Computed properties of RbLi2CuS2 (I4/mmm)

RbLi2CuS2 was built from CsNa2CuS2 (I4mm; itself a constructed crystal) by replacing Cs by Rb, then replacing Na by Li.

HSE06: hybrid DFT (our DFT code), gave the structure
r2SCAN: meta-GGA DFT (our DFT code), relaxed for itself
MACE-MPA-0: machine-learned potential, relaxed for itself
v2-sregTM: meta-GGA DFT (VASP), at the HSE06 geometry

Computing times, on virtual CPUs of a shared AMD EPYC server
Method | k-points | One run
HSE06 (our DFT code) | 5×5×5 | 54 s on 2 CPUs
r2SCAN (our DFT code) | 5×5×5 | 19 s on 1 CPU
v2-sregTM (VASP) | 5×5×5 | not given
mBJ (VASP) | 5×5×5 | not given
DD-r2SCANH (VASP) | 3×3×3 | not given
HSE06+BSE (VASP) | 7×7×7 | not given
MACE-MPA-0 | n/a | under 1 s on 1 CPU
One run is the wall time to compute the 6-atom cell from scratch, at fixed geometry with those k-points, plus any analysis of its bands, orbitals and charges, which differs between methods. One run of DD-r2SCANH (VASP) leaves out the run for its permittivity. The time of a method with +BSE in its name includes its semilocal bands and screening, but not the run whose gap it borrows.

The formation energy's elemental references include the S8 molecule. v2-sregTM is a simplified and regularised form of Tao and Mo's meta-GGA. v2-sregTM typically makes a semiconductor's gap 0.9 eV too narrow.

Tetragonal, I4/mmm (No. 139), with a = 4.532 Å, c = 12.840 Å
Li 4d (0, 1/2, 1/4)
S 4e (0, 0, 0.3350)
Cu 2b (0, 0, 1/2)
Rb 2a (0, 0, 0)

Li has 4 S at 2.52 Å.

At 0 K, HSE06 finds it unstable, with imaginary vibration at the zone centre (down to 26i cm⁻¹), though r2SCAN finds no imaginary vibration at the zone centre.

Band gap (eV): HSE06 gives 3.75, r2SCAN gives 3.05, v2-sregTM gives 2.75
Formation energy (eV/atom): HSE06 gives −1.112, r2SCAN gives −1.155, MACE-MPA-0 gives −1.005
Volume per atom (Å³): HSE06 gives 21.98, r2SCAN gives 21.80, MACE-MPA-0 gives 22.69
Harmonic-mean electron mass (m_e): r2SCAN gives 0.603
Harmonic-mean hole mass (m_e): r2SCAN gives 1.15, v2-sregTM gives 1.19
Highest TO phonon at Γ (cm⁻¹): HSE06 gives 426, r2SCAN gives 432, MACE-MPA-0 gives 417

In HSE06 the gap is indirect. The hybrid DD-r2SCANH in the program VASP disagrees on the band gap, giving 4.87 eV. mBJ in the program VASP disagrees on the harmonic-mean hole mass, giving 1.50 m_e. Excitons were added by the Bethe-Salpeter equation (HSE06+BSE, in VASP), on r2SCAN bands moved rigidly to the gap of HSE06. In tests, such excitons' binding energies lay 10 to 90% above those of published calculations. The ions are held still. In a polar crystal their screening weakens the real binding, at times severalfold if it is well under 1 eV. The equation's k-mesh and limited bands can put its refractive index 5% off, or 10% near the absorption edge. HSE06's gap is often 1 to 3 eV too narrow in a wide-gap crystal, and about 1 eV in a thin film, which puts the excitons too low by as much, and an index up to 15% too high. In HSE06+BSE, the lowest direct exciton's binding energy is 0.89 eV, the lowest bright exciton's energy is 3.42 eV and the mean refractive index at 589 nm is 2.23. The binding energy counts from the smallest direct gap, and that exciton is dark or weak.